Relaxed structures: W3Os on amorphous HfSiO4

The learned potential PET-MAD made the oxide and the electrode by melting and quenching. DFT then relaxed the atoms toward forces of 0.1 eV/Å.

A periodic stack of oxide and electrode (Hf19O76Os20Si19W59), relaxed in r2SCAN:
193
Lattice="10.5 0 0 0 10.5 0 0 0 27.5138" pbc="T T T"
O 7.338 7.125 0.181
Si 10.282 1.717 0.404
O 6.787 2.51 0.493
O 5.693 9.206 0.641
O 1.233 0.991 0.662
O 1.988 8.911 0.803
Si 7.053 8.39 1.173
O 8.529 9.099 1.195
Hf 5.717 0.941 1.254
O 3.854 6.63 1.346
Hf 10.347 8.152 1.316
O 0.427 6.271 1.471
O 9.332 1.554 1.65
O 5.841 5.012 1.669
O 3.753 0.912 1.898
O 8.909 4.584 2.068
Hf 7.143 3.701 2.23
Si 4.417 5.474 2.323
Hf 2.079 10.29 2.399
O 7.016 0.28 2.472
O 3.425 4.193 2.512
Si 10 5.612 2.634
O 6.737 7.832 2.663
O 0.164 9.675 2.653
O 5.602 2.373 2.778
O 9.212 7.074 2.967
Hf 8.859 0.207 3.197
Hf 3.74 2.442 3.334
O 2.981 8.98 3.521
O 4.676 6.05 3.811
Si 7.907 7.714 3.792
O 1.948 1.221 3.875
O 0.275 5.152 3.95
O 6.99 4.171 4.169
O 8.383 9.127 4.319
O 9.126 1.506 4.664
O 7.445 6.692 4.928
Si 2.744 8.571 5.083
O 1.405 7.674 5.188
O 3.782 2.011 5.291
Si 6.93 5.234 5.339
Si 4.184 6.082 5.359
Si 2.467 1.083 5.486
O 2.865 5.212 5.591
Hf 0.95 5.814 5.709
O 3.966 7.665 5.703
O 2.677 10.017 5.849
O 5.486 5.409 6.141
Hf 9.797 2.054 6.41
O 1.31 1.659 6.46
O 10.256 4.044 6.546
O 7.766 4.669 6.627
O 9.708 6.421 6.651
O 9.879 0.245 7.345
Si 9.227 5.031 7.471
W 6.399 4.713 8.351
Os 10.266 7.482 8.415
Os 2.597 6.879 8.549
W 0.993 0.806 8.595
W 9.008 9.607 8.643
Os 6.377 10.152 8.992
W 5.272 2.543 9.14
Os 3.6 0.445 9.357
W 7.964 2.429 9.411
Os 2.737 3.06 9.405
W 6.941 6.869 9.547
W 4.513 8.354 9.455
W 1.593 8.951 9.618
W 1.061 5.257 9.668
Os 10.406 2.742 9.849
Os 8.818 5.013 9.778
W 4.198 5.287 9.791
Os 9.599 0.205 10.81
W 9.901 7.588 10.8
W 7.383 9.056 10.916
W 1.599 1.135 11.109
W 6.466 1.078 11.16
W 6.455 4.203 11.208
W 2.346 6.785 11.488
W 4.229 2.199 11.596
W 5.248 7.143 11.621
W 3.734 9.687 11.612
W 2.336 3.952 11.677
W 8.67 2.824 11.992
W 10.371 4.985 12.13
W 7.937 6.331 12.218
Os 1.091 9.154 12.187
W 4.613 5.046 12.96
W 8.997 8.832 13.118
Os 7.669 0.597 13.34
W 10.23 0.71 13.346
Os 6.231 8.816 13.258
Os 0.727 2.984 13.472
Os 0.306 7.042 13.495
W 6.162 2.729 13.624
W 2.38 0.508 13.706
W 3.437 8.004 13.693
W 4.925 0.322 13.921
Os 3.348 2.958 14.082
W 7.743 4.651 14.136
W 2.238 5.346 14.066
W 6.303 6.821 14.811
W 9.023 2.22 15.074
W 0.278 9.443 15.199
W 8.959 6.838 15.328
W 0.058 4.553 15.395
W 7.92 9.507 15.534
W 1.242 1.748 15.936
W 5.32 4.182 15.855
W 3.892 6.634 15.918
W 1.253 7.096 15.945
W 5.438 9.25 16.012
W 2.845 9.492 15.989
W 3.964 1.602 16.096
W 6.641 1.493 16.186
Os 2.342 4.234 16.67
W 8.074 4.168 16.724
W 9.364 0.636 17.427
W 6.891 7.167 17.358
Os 9.543 8.323 17.388
Os 10.348 3.117 17.793
W 10.127 5.791 17.822
W 1.297 9.812 18.014
Os 4.267 8.188 18.12
W 4.385 5.564 18.233
W 4.593 0.281 18.264
Os 2.381 1.951 18.308
Os 4.802 2.932 18.258
W 1.939 7.105 18.316
W 7.069 9.825 18.316
W 7.159 1.88 18.627
W 6.741 4.745 18.727
W 2.134 4.444 19.122
W 0.318 1.246 19.459
O 7.563 6.421 19.45
O 7.243 8.984 20.213
Si 7.106 7.414 20.642
Hf 4.643 5.449 21.245
Hf 6.862 0.216 21.286
O 2.537 5.117 21.253
O 5.699 7.11 21.324
O 0.036 1.175 21.544
O 6.058 4.071 21.508
O 0.132 8.627 21.545
O 5.045 0.687 21.743
O 8.268 7.155 21.739
O 0.064 5.985 21.774
O 7.699 1.909 22.125
Si 9.801 7.355 22.055
Si 1.375 5.263 22.361
O 2.588 10.35 22.367
Si 6.919 3.333 22.643
O 0.921 3.718 22.712
Hf 0.721 10.082 22.704
Si 3.837 0.792 22.788
Hf 9.642 2.595 22.809
O 7.64 9.524 22.831
O 8.339 4.08 22.965
O 3.227 2.259 23.138
O 4.365 5.686 23.251
O 1.722 6.072 23.75
O 9.643 7.763 23.703
O 9.886 0.781 23.927
O 6.078 2.99 23.963
Si 8.109 8.533 23.998
O 4.45 0.229 24.216
Hf 1.91 2.91 24.453
O 7.273 7.274 24.523
O 1.146 9.286 24.646
O 10.277 3.169 24.827
Hf 3.825 5.77 25.061
Hf 0.718 7.21 25.23
Si 8.975 0.511 25.282
O 8.459 9.488 25.283
O 7.858 1.599 25.437
O 2.349 1.238 25.549
O 2.799 4.139 25.526
Si 3.903 0.617 25.663
Hf 6.412 2.892 25.938
O 5.463 4.72 25.934
O 10.27 5.605 25.92
Si 9.693 4.108 26.062
O 8.054 4.331 26.107
Hf 6.867 6.189 26.088
O 2.53 7.146 26.1
O 5.048 7.159 26.119
O 4.959 1.473 26.528
O 3.471 9.814 26.517
O 10.014 0.675 26.564
Hf 1.369 10.003 26.582
O 0.072 8.372 26.811
O 10.248 3.229 27.331
Hf 3.898 8.002 27.505

A periodic stack of oxide and electrode (Hf19O76Os20Si19W59), relaxed in r2SCAN:
193
Lattice="10.5 0 0 0 10.5 0 0 0 27.1887" pbc="T T T"
O 2.469 10.403 0.316
O 5.072 0.809 0.434
O 8.701 0.962 0.368
O 1.22 4.312 0.362
O 3.669 5.278 0.448
O 1.65 7.562 0.418
O 3.324 2.633 0.921
O 7.37 8.869 0.927
Si 2.661 4.168 1.019
Hf 5.548 9.423 1.057
Hf 1.09 9.378 1.213
Hf 8.46 7.351 1.487
O 9.594 3.112 1.563
Si 9.442 1.517 1.679
O 9.4 5.498 1.921
O 0.308 0.722 2.036
O 5.844 3.897 2.011
Hf 4.973 2.194 2.149
O 6.811 6.422 2.152
O 9.899 8.475 2.519
O 4.435 8.643 2.518
O 6.205 0.567 2.636
O 2.64 4.369 2.627
Si 6.322 5.135 2.982
O 8.623 1.431 3.109
O 2.178 9.844 3.162
Hf 9.454 4.135 3.413
Si 7.405 0.485 3.707
Si 3.478 8.975 3.729
O 7.572 4.481 3.795
O 7.844 9.443 3.827
O 0.927 2.845 3.944
O 4.541 2.246 4.039
Si 1.816 4.254 3.989
O 5.118 5.568 4.026
Si 9.338 8.826 4.043
Hf 1.03 0.78 4.123
O 0.6 5.337 4.062
O 2.852 7.711 4.56
O 10.232 9.977 4.712
O 9.167 7.454 4.83
O 4.241 9.892 4.829
O 7.103 1.132 5.161
O 2.894 4.481 5.165
Si 4.368 5.15 5.396
O 9.505 4.156 5.595
O 2.152 0.663 5.696
Hf 5.49 2.142 5.853
Hf 10.055 6.074 5.923
O 5.324 4.111 6.161
Si 2.817 7.454 6.183
Si 3.419 10.313 6.186
O 4.058 6.399 6.453
O 1.377 6.824 6.554
O 4.475 0.768 6.943
O 3.079 8.894 6.91
W 8.085 1.467 7.234
W 9.217 3.663 7.529
W 6.439 3.912 8.1
W 7.867 6.237 8.201
W 10.311 1.212 8.478
W 0.681 6.188 8.511
W 4.99 1.428 8.903
W 8.238 9.752 8.855
W 4.612 6.223 8.954
W 1.452 3.765 9.122
Os 3.958 3.52 9.519
W 3.9 9.294 9.544
Os 2.175 1.236 9.625
W 6.509 7.886 9.618
W 7.695 2.195 9.666
W 0.951 9.479 9.669
Os 8.984 4.805 9.884
W 9.504 7.568 9.866
W 2.23 7.234 10.268
W 6.372 5.011 10.427
W 6.206 10.473 10.607
W 10.152 2.49 10.68
Os 9.344 10.453 10.884
Os 3.692 5.321 11.291
W 0.513 5.36 11.366
W 3.936 1.226 11.571
W 5.051 7.556 11.73
Os 5.787 2.937 11.783
W 2.182 3.279 11.853
W 3.005 9.222 11.935
W 1.179 0.658 12.072
W 8.137 6.532 12.17
W 0.129 8.208 12.191
W 7.746 9.035 12.208
W 8.329 3.975 12.311
W 7.624 1.406 12.633
W 2.409 6.528 13.14
W 5.882 5.239 13.244
Os 5.466 10.054 13.194
Os 10.472 2.854 13.344
W 9.701 0.237 13.699
W 4.074 3.477 13.687
Os 10.399 5.728 13.789
Os 6.343 7.704 14.077
W 3.292 0.718 14.186
W 1.326 9.275 14.199
W 3.822 8.323 14.496
W 9.121 7.94 14.577
Os 5.76 1.684 14.695
W 1.802 4.018 14.781
Os 7.939 5.457 14.841
W 8.1 2.714 14.978
W 7.589 10.135 15.001
Os 3.964 5.894 15.147
W 0.917 1.456 15.459
W 1.318 6.993 15.684
W 5.708 4.062 15.955
W 5.28 9.839 16.085
W 10.025 4.33 16.184
W 3.509 2.126 16.511
W 6.504 7.01 16.451
W 10.325 9.551 16.516
W 2.629 9.762 16.525
Os 9.108 1.534 16.895
W 9.181 6.874 17.122
W 6.565 1.52 17.238
W 3.278 4.769 17.318
Os 3.608 7.444 17.343
W 7.715 4.274 17.424
Os 1.254 3.248 17.514
W 7.86 9.27 17.46
Os 0.965 5.97 17.873
Os 1.551 0.781 18.013
Os 4.289 0.597 18.35
W 1.335 8.401 18.353
W 5.476 8.693 18.442
Os 5.521 5.68 18.454
W 4.879 3.148 18.66
W 7.584 6.676 19.095
O 0.29 1.337 20.269
O 0.913 9.077 20.252
O 4.688 3.242 20.825
O 10.132 3.968 20.814
O 7.935 5.549 20.849
O 10.216 6.689 21.01
Si 0.354 10.413 21.02
Si 0.438 2.652 21.29
O 2.036 2.931 21.324
Hf 5.938 4.862 21.26
Si 9.451 5.331 21.411
O 9.436 9.769 21.56
Si 3.545 2.638 21.839
O 3.737 1.056 22.126
O 4.675 6.065 22.092
Hf 0.678 8.003 22.119
O 2.678 8.354 22.288
O 1.238 10.325 22.399
O 10.302 2.02 22.647
O 6.764 4.336 23.016
O 9.528 5.23 23.047
O 1.448 6.243 23.008
O 3.772 3.473 23.212
O 6.978 0.473 23.291
O 7.377 8.19 23.316
Hf 8.581 9.762 23.322
Hf 3.173 10.134 23.318
Hf 3.463 6.861 23.355
O 1.12 3.787 23.848
Si 0.457 5.217 23.84
O 4.684 8.555 23.794
O 10.16 8.373 23.887
Hf 0.675 1.952 24.441
Si 6.18 8.194 24.405
Si 6.3 0.528 24.748
O 2.104 0.503 24.785
O 9.422 0.497 24.82
O 4.683 0.69 24.806
Si 3.65 3.857 24.782
Hf 6.656 4.769 24.903
O 3.345 5.47 24.905
O 6.029 6.694 25.012
O 2.283 7.835 25.062
O 0.235 5.718 25.358
O 6.604 9.497 25.363
O 2.627 2.848 25.546
O 5.113 3.673 25.459
O 7.181 1.619 25.61
Hf 0.318 7.82 25.779
O 9.908 2.621 25.926
Si 8.755 1.434 26.003
O 8.079 4.468 26.179
Hf 3.442 1.194 26.463
Hf 3.288 6.937 26.644
O 4.624 8.273 26.95
O 10.402 9.386 26.875
O 9.339 6.853 26.973
Hf 9.797 4.75 27.172

A periodic stack of oxide and electrode (Hf19O76Os20Si19W59), relaxed in r2SCAN:
193
Lattice="10.5 0 0 0 10.5 0 0 0 26.9564" pbc="T T T"
O 3.433 5.507 0.341
Hf 0.941 2.6 0.376
Hf 10.171 6.167 0.542
O 9.569 2.108 0.603
O 1.136 7.533 0.73
Si 2.013 8.894 0.768
O 8.011 9.609 0.802
O 5.567 7.143 1.214
Si 5.08 8.691 1.299
O 8.79 7.029 1.525
O 3.468 8.629 1.506
O 1.245 10.066 1.628
O 7.459 2.844 1.949
O 2.139 2.438 1.957
O 0.028 4.718 1.982
Hf 4.394 5.775 1.951
O 4.681 3.578 2.178
Hf 8.108 8.57 2.566
O 5.943 9.213 2.569
Si 3.508 2.432 2.727
O 4.403 1.113 2.77
Si 6.236 3.483 2.78
O 6.344 5.102 3.075
Si 0.524 10.152 3.112
O 9.893 9.026 3.227
O 10.278 1.084 3.333
O 3.164 6.22 3.381
Si 10.349 4.89 3.57
O 7.606 0.159 3.778
Hf 8.542 1.828 3.801
O 8.764 4.8 4.017
Hf 5.534 0.138 4.052
O 0.58 6.239 4.086
O 7.524 7.252 4.07
O 6.392 2.673 4.157
O 3.219 2.965 4.223
O 1.692 9.986 4.236
Si 7.391 5.7 4.302
O 0.554 3.622 4.351
Si 2.121 6.336 4.624
O 4.228 9.3 4.625
Si 1.998 3.522 5.125
Si 2.741 9.236 5.216
O 2.29 7.696 5.447
O 2.359 5.035 5.575
O 6.738 5.127 5.701
O 8.396 2.171 5.783
O 5.393 1.055 5.872
O 1.932 2.427 6.325
Hf 6.406 3.038 6.319
O 2.814 9.975 6.677
O 4.514 3.215 6.98
Hf 3.867 1.267 7.203
W 8.855 2.025 7.765
Os 6.416 6.032 7.761
W 0.899 2.641 7.987
W 5.623 8.332 8.689
W 2.646 9.134 8.685
W 0.026 8.174 8.886
Os 6.591 1.717 8.988
W 4.815 3.709 8.975
Os 7.489 4.16 8.973
Os 4.12 6.241 9.04
W 7.743 9.903 8.962
W 10.012 4.791 9.123
W 10.336 0.263 9.155
Os 2.353 4.051 9.348
W 8.032 7.161 9.441
Os 2.172 1.09 9.54
W 4.74 0.143 9.913
W 1.752 6.516 9.867
W 8.946 2.297 10.401
W 6.057 5.932 10.716
W 3.962 7.951 11.057
W 1.657 9.247 11.12
W 9.232 9.466 11.149
Os 6.492 8.673 11.188
W 0.592 4.06 11.344
W 8.428 4.966 11.288
Os 10.084 7.039 11.273
W 5.899 3.022 11.461
W 3.683 4.934 11.525
W 7.056 0.687 11.579
W 3.086 2.278 11.574
W 0.42 1.288 11.998
W 4.635 0.231 12.6
W 1.696 6.582 12.578
W 8.845 2.825 12.989
W 5.674 7.086 13.122
W 8.412 7.643 13.142
W 6.819 4.811 13.431
W 0.479 9.091 13.44
Os 8.705 0.1 13.505
Os 9.778 5.257 13.633
Os 3.291 8.55 13.603
W 2.283 0.681 13.769
W 1.548 3.681 13.784
Os 6.491 1.848 13.929
W 4.134 2.929 13.996
Os 3.675 5.65 13.988
W 6.507 9.306 14.249
W 10.412 1.445 14.9
W 1.21 6.795 15.101
W 4.517 0.118 15.518
W 8.193 6.422 15.454
W 8.142 3.488 15.577
W 9.402 9.088 15.569
W 4.384 7.529 15.761
W 5.781 4.967 15.915
W 7.626 0.786 15.982
W 2.164 9.203 16.004
W 2.117 2.114 16.232
W 0.255 4.517 16.161
W 2.973 4.706 16.198
W 5.262 2.522 16.515
W 6.758 8.8 16.899
Os 9.458 7.326 17.41
Os 0.387 10.457 17.383
W 10.051 2.343 17.467
Os 6.56 6.485 17.818
W 1.628 6.842 17.779
Os 3.405 0.592 17.86
W 8.493 4.792 17.854
W 4.234 8.462 18
Os 5.925 0.389 18.117
W 7.402 2.484 18.145
Os 3.987 5.832 18.183
W 8.634 10.238 18.177
Os 3.613 3.053 18.41
W 1.402 4.29 18.588
W 1.892 9.309 18.885
W 5.788 4.335 19.092
Si 0.667 6.861 20.191
O 0.657 4.384 20.304
O 0.6 8.592 20.457
O 8.573 9.591 20.621
O 5.833 9.883 20.551
O 9.619 6.493 20.665
O 2.879 10.422 20.91
O 6.06 4.613 21.016
Hf 7.96 5.572 21.071
Si 7.12 9.059 21.205
Si 4.352 9.773 21.339
O 0.322 0.368 21.424
O 2.096 2.445 21.439
O 7.034 7.452 21.389
O 4.107 8.191 21.382
Si 10.06 9.438 21.401
Si 1.828 0.917 21.705
O 1.474 6.579 21.732
Hf 1.392 4.273 22.13
O 3.301 4.909 22.14
O 8.515 3.907 22.184
Hf 5.043 4.204 22.744
O 8.143 1.184 22.824
Hf 3.433 6.994 22.807
O 9.874 8.632 22.778
O 6.959 9.434 22.803
O 4.575 10.487 22.778
O 5.895 2.484 23.033
O 10.452 2.464 23.131
Si 8.8 2.595 23.081
O 5.23 6.107 23.325
O 1.98 0.781 23.398
O 0.037 5.286 23.366
O 2.125 8.594 23.452
O 7.78 6.111 23.575
Hf 6.361 0.76 23.718
Hf 0.55 7.282 23.721
Hf 6.519 7.673 23.767
O 2.007 3.408 24.047
Si 1.173 2.035 24.161
O 4.587 8.309 24.246
O 2.315 6.266 24.416
Hf 3.32 9.832 24.555
O 8.458 3.078 24.655
Hf 9.013 5.112 24.661
O 4.489 3.9 24.793
O 4.541 1.083 25.049
O 10.018 6.757 25.422
O 7.244 8.465 25.394
O 7.27 0.607 25.621
O 0.833 1.544 25.614
Hf 2.703 4.735 25.645
Si 4.549 2.549 25.798
O 2.387 9.455 26.24
O 0.857 4.407 26.443
O 3.111 2.792 26.519
Si 7.088 9.694 26.463
O 5.903 2.761 26.641
O 8.554 4.72 26.623
Hf 7.935 2.782 26.744
O 5.494 9.565 26.949

A periodic stack of oxide and electrode (Hf19O76Os20Si19W59), relaxed in r2SCAN:
193
Lattice="10.5 0 0 0 10.5 0 0 0 26.7019" pbc="T T T"
O 5.379 5.23 0.007
O 8.725 1.504 0.143
O 3.338 3.079 0.117
Hf 3.416 4.982 0.096
Si 10.324 1.522 0.313
O 9.266 6.232 0.352
O 0.374 10.489 0.475
O 6.125 2.21 0.625
O 3.245 9.859 0.708
Hf 4.372 1.304 0.761
O 1.427 4.806 0.935
Si 7.658 2.335 1.05
O 8.134 3.861 1.109
Hf 0.47 6.534 1.119
O 6.772 7.141 1.192
O 9.475 8.518 1.421
O 0.229 2.249 1.733
Si 0.134 9.561 1.789
O 1.417 8.444 1.868
Hf 8.122 5.608 2.018
Si 2.984 9.048 2.103
O 5.47 0.187 2.174
Hf 2.029 3.256 2.181
O 4.099 7.912 2.24
O 3.128 1.707 2.268
O 3.591 4.789 2.251
O 7.866 1.499 2.512
O 10.051 5.786 2.825
O 10.46 10.381 3.123
Si 6.556 0.751 3.213
O 7.251 4.527 3.48
Hf 5.658 7.875 3.473
O 2.787 9.851 3.49
O 7.696 7.169 3.582
Si 3.678 5.234 3.843
Hf 10.117 1.767 3.9
O 0.906 3.468 3.859
O 7.05 9.825 3.938
O 2.265 6.084 4.075
O 4.975 6.156 4.12
O 6.139 1.752 4.378
O 3.515 3.831 4.667
Hf 0.524 5.55 4.721
O 8.922 3.012 4.878
Si 7.811 4.17 4.918
O 10.156 7.614 4.942
O 4.765 8.927 4.863
Si 8.573 7.189 4.954
Si 3.507 9.926 4.956
O 9.074 0.094 5.301
O 0.989 1.215 5.294
O 3.823 0.94 5.448
O 8.7 5.575 5.372
Si 7.645 9.865 5.5
Hf 2.403 2.642 5.937
O 7.777 8.269 5.881
Hf 0.358 9.664 5.9
O 6.674 3.826 6.06
O 2.404 9.363 6.053
O 1.248 4.375 6.186
Hf 5.628 1.874 6.305
O 6.639 0.095 6.523
O 3.978 2.645 7.225
W 6.816 4.389 8.043
W 0.659 4.783 8.02
W 2.449 9.104 8.163
Os 0.511 7.289 8.29
Os 10.422 2.182 8.359
Os 10.354 10.154 8.409
Os 6.393 10.418 8.859
W 7.832 2.153 8.977
Os 8.786 5.509 8.984
W 6.776 7.193 8.962
Os 4.748 5.072 9.225
Os 4.403 8.001 9.239
W 4.489 2.481 9.273
Os 8.933 8.427 9.62
W 2.433 6.47 9.71
W 2.182 3.777 9.836
W 1.624 1.094 9.955
W 4.098 10.405 10.235
W 9.95 3.455 10.397
W 1.015 8.971 10.376
W 9.043 0.608 10.797
W 7.279 4.054 10.784
W 10.445 6.372 10.8
W 6.617 9.159 10.984
W 6.211 1.542 11.075
W 5.442 6.383 11.184
Os 7.941 6.649 11.442
Os 4.671 3.97 11.709
W 3.818 8.283 11.851
Os 3.461 1.733 11.956
W 1.74 4.696 12.201
W 0.808 2.21 12.316
W 9.402 8.922 12.328
Os 1.879 10.053 12.47
W 1.407 7.33 12.718
Os 9.617 4.775 12.767
W 8.359 2.62 12.913
W 7.282 0.125 13.159
W 6.792 5.098 13.341
W 6.386 8.039 13.387
Os 4.493 10.273 13.427
Os 5.651 2.312 13.546
W 4.1 5.969 13.54
Os 9.908 0.564 13.794
W 3.132 3.457 14.016
W 9.096 6.939 13.966
W 2.109 1.058 14.493
W 3.425 8.166 14.741
W 1.104 5.773 14.788
W 0.14 3.098 14.852
W 0.657 8.913 14.917
W 8.502 9.231 15.332
W 7.776 1.69 15.411
W 5.67 3.961 15.504
W 8.515 4.626 15.509
W 6.385 6.793 15.599
W 5.825 9.703 15.688
W 4.507 1.578 15.88
W 3.565 5.599 16.174
W 0.083 0.817 16.467
Os 9.611 7.056 16.545
W 2.849 9.962 16.529
W 2.397 3.149 16.616
W 1.795 7.396 17.045
W 0.574 4.932 17.251
W 8.042 0.272 17.522
Os 9.366 2.87 17.515
W 6.78 2.918 17.63
W 4.577 7.978 17.578
Os 7.298 8.185 17.566
W 5.772 5.495 17.785
W 10.489 9.083 17.773
W 5.364 0.227 18.029
W 8.4 5.369 17.959
Os 2.547 1.174 18.314
W 4.312 3.235 18.509
W 2.899 5.61 18.582
W 0.882 2.845 19.012
W 2.887 9.154 19.086
O 10.234 7.959 19.703
Si 1.197 6.996 20.097
O 6.175 0.644 20.347
O 7.955 9.13 20.418
O 4.58 2.739 20.482
Si 9.498 8.909 20.837
O 0.989 3.221 20.937
O 1.995 8.321 20.856
O 10.39 10.229 21.046
O 0.61 5.96 21.225
Si 6.703 9.826 21.178
Si 5.76 1.956 21.303
O 5.408 8.836 21.264
Hf 2.808 2.416 21.634
O 7.07 2.864 21.57
O 2.53 0.482 22.02
O 3.333 4.316 22.312
O 9.715 8.166 22.278
Hf 1.214 9.681 22.439
Hf 0.346 4.495 22.536
O 4.399 6.722 22.567
Si 5.405 7.974 22.645
O 7.174 10.314 22.635
O 5.001 1.54 22.665
O 6.924 7.477 22.81
O 8.873 5.19 22.995
Si 4.294 5.221 23.201
Hf 7.494 3.593 23.317
O 1.56 2.853 23.397
O 9.609 2.872 23.453
O 5.746 4.637 23.573
Hf 8.648 7.093 23.585
O 0.422 0.409 23.814
O 4.955 9.025 23.829
O 0.821 5.886 23.969
Si 0.348 1.99 24.093
O 2.252 8.248 24.139
Hf 6.223 0.452 24.29
O 7.104 2.164 24.542
O 3.361 5.629 24.621
Si 2.008 6.687 24.653
O 9.529 8.132 25.034
O 7.191 6.888 25.412
Hf 3.711 9.112 25.438
O 4.474 0.469 25.505
O 0.469 2.211 25.718
O 7.161 9.797 25.688
O 4.742 7.683 26.21
O 1.977 6.846 26.284
Hf 8.268 8.379 26.441
Si 5.987 6.685 26.489

A periodic stack of oxide and electrode (Hf19O76Os20Si19W59), relaxed in r2SCAN:
193
Lattice="10.5 0 0 0 10.5 0 0 0 27.4941" pbc="T T T"
O 3.292 1.116 0.08
Hf 8.112 6.347 0.235
O 1.246 10.047 0.19
O 9.866 3.081 0.306
O 4.221 8.638 0.343
O 6.793 4.955 0.612
Si 5.493 4.09 0.978
O 4.11 5.047 1.045
O 9.22 0.242 1.293
Hf 0.727 7.071 1.489
O 2.798 7.014 1.623
O 7.403 7.617 1.759
Si 1.531 10.232 1.803
Hf 9.704 2.112 1.949
O 9.56 5.981 1.903
Si 4.418 9.153 1.918
Hf 7.601 9.601 1.92
O 5.734 10.118 1.966
O 1.501 4.963 2.19
Si 3.026 5.513 2.235
O 3.048 9.948 2.264
O 0.592 9.035 2.407
O 1.066 1.16 2.456
O 5.651 3.496 2.455
O 7.886 2.188 2.734
O 4.735 7.969 2.972
Si 6.947 3.319 3.438
O 7.745 4.754 3.538
O 10.347 3.131 3.577
O 0.927 6.993 3.604
Hf 10.43 5.187 3.737
O 3.682 5.338 3.704
Hf 7.631 6.793 3.716
O 8.471 8.917 3.67
Hf 1.432 2.064 4.462
Hf 10.353 8.554 4.458
O 3.348 2.199 4.737
O 9.299 6.603 4.712
O 6.383 2.86 4.873
Hf 4.531 7.803 4.937
O 1.48 4.514 4.955
O 4.182 9.734 4.992
O 0.56 0.161 5.091
O 6.32 7.058 5.083
Si 2.897 5.263 5.191
O 2.94 6.813 5.633
Hf 4.824 2.651 6.031
O 3.856 4.455 6.215
O 1.07 2.155 6.398
O 0.018 8.385 6.364
Si 3.9 10.074 6.544
Si 0.843 0.485 6.829
O 2.383 10.372 6.868
O 4.835 0.827 6.965
O 4.426 8.624 7.204
W 8.62 2.32 8.063
W 0.945 3.215 8.189
W 10.115 8.617 8.208
W 3.836 4.416 8.435
Os 1.342 5.768 8.476
W 3.422 7.339 8.635
W 9.168 4.731 8.774
W 7.862 10.361 8.76
W 6.301 3.769 8.873
W 5.348 1.319 9.014
W 5.755 8.758 8.955
W 10.441 0.62 9.21
W 7.969 7.534 9.525
W 2.819 2.085 9.662
W 1.547 8.609 9.876
W 4.949 6.019 10.319
W 7.811 2.418 10.383
W 10.394 6.479 10.394
W 2.302 4.618 10.506
W 10.323 3.356 10.612
W 7.68 5.185 10.811
W 4.186 9.114 10.866
Os 9.455 9.156 10.871
W 4.95 3.46 11.13
W 6.877 10.398 11.094
Os 1.623 0.283 11.256
Os 4.371 1.002 11.643
Os 2.645 7.036 11.559
Os 6.69 7.96 11.72
W 9.501 1.163 12.058
W 2.199 2.492 12.481
W 0.762 5.194 12.622
W 8.843 6.882 12.592
W 0.646 8.306 12.689
Os 6.704 1.911 12.822
Os 3.493 4.919 12.922
W 8.534 3.745 13.144
W 6.237 4.892 13.12
W 4.74 7.235 13.08
W 2.982 9.522 13.341
W 8.383 9.65 13.388
W 5.59 10.122 13.639
Os 0.639 0.215 13.828
W 4.387 2.595 13.988
Os 0.221 2.913 13.966
W 2.257 6.944 14.468
W 7.209 7.339 14.584
Os 8.566 1.438 14.75
W 9.904 5.708 14.865
W 2.147 4.385 15.147
W 9.956 8.482 15.156
W 4.86 5.311 15.302
W 2.198 1.648 15.356
W 4.589 8.262 15.458
W 6.463 2.573 15.563
Os 4.494 0.484 15.817
Os 7.149 9.651 15.796
W 7.546 4.981 15.876
W 2.136 9.282 16.14
W 10.404 0.523 16.282
W 10.059 3.513 16.372
W 0.81 6.805 16.825
Os 3.986 3.157 16.88
Os 8.591 7.37 17.062
W 6.027 6.972 17.204
W 3.43 6.293 17.271
W 8.078 0.852 17.541
W 2.526 0.81 17.829
W 5.586 1.331 17.892
Os 7.922 3.397 17.877
W 1.715 3.87 17.88
Os 10.353 9.259 17.946
W 4.491 9.12 17.963
W 5.724 4.479 18.137
W 9.622 5.337 18.199
Os 0.22 1.832 18.345
Os 7.095 9.134 18.424
W 2.136 8.173 18.605
Os 1.421 5.804 19.363
O 5.397 5.088 20.042
O 9.977 9.28 20.244
O 7.696 7.617 20.354
Hf 3.567 4.981 20.927
Hf 10.376 0.701 20.976
O 1.774 1.133 21.086
Si 9.052 8.238 21.053
O 3.451 3.129 21.311
Hf 6.738 6.067 21.307
O 7.87 4.533 21.47
O 1.852 5.995 21.482
O 9.27 2.214 21.631
O 9.922 6.998 21.592
Si 2.828 1.829 22.056
Si 9.028 3.672 22.202
O 10.404 4.509 22.28
Si 0.459 6.019 22.323
O 8.533 9.104 22.326
O 4.025 0.835 22.464
O 4.866 5.837 22.482
O 5.965 9.238 22.846
O 0.16 0.106 22.949
O 7.247 6.918 23.055
Si 7.338 8.513 23.239
O 2.117 2.31 23.451
O 6.699 1.714 23.719
Hf 5.328 0.349 23.766
O 8.505 3.628 23.791
O 3.126 4.619 23.764
O 0.691 6.516 23.843
Si 4.623 5.248 24.024
O 5.811 4.147 24.252
Si 7.051 3.108 24.434
Si 2.208 3.499 24.524
Si 0.493 10.486 24.472
O 7.694 8.964 24.778
O 2.053 0.038 24.907
O 0.725 3.887 24.968
O 10.473 9.028 25.19
O 4.455 1.218 25.421
O 4.442 6.115 25.386
O 10.107 0.925 25.567
O 5.274 9.412 25.585
Hf 0.482 7.09 25.674
O 7.607 2.995 25.938
O 2.976 3.274 25.949
Hf 9.534 3.595 25.927
O 2.434 8.098 25.925
Si 6.722 8.82 26.074
O 9.355 5.606 26.235
Hf 3.281 10.021 26.334
Si 3.979 2.212 26.617
O 6.777 7.309 26.609
Hf 9.74 9.966 26.93
Hf 3.484 6.833 26.994
O 1.531 6.162 27.146
O 7.61 9.664 27.215
O 5.173 2.993 27.356
O 9.892 7.894 27.471
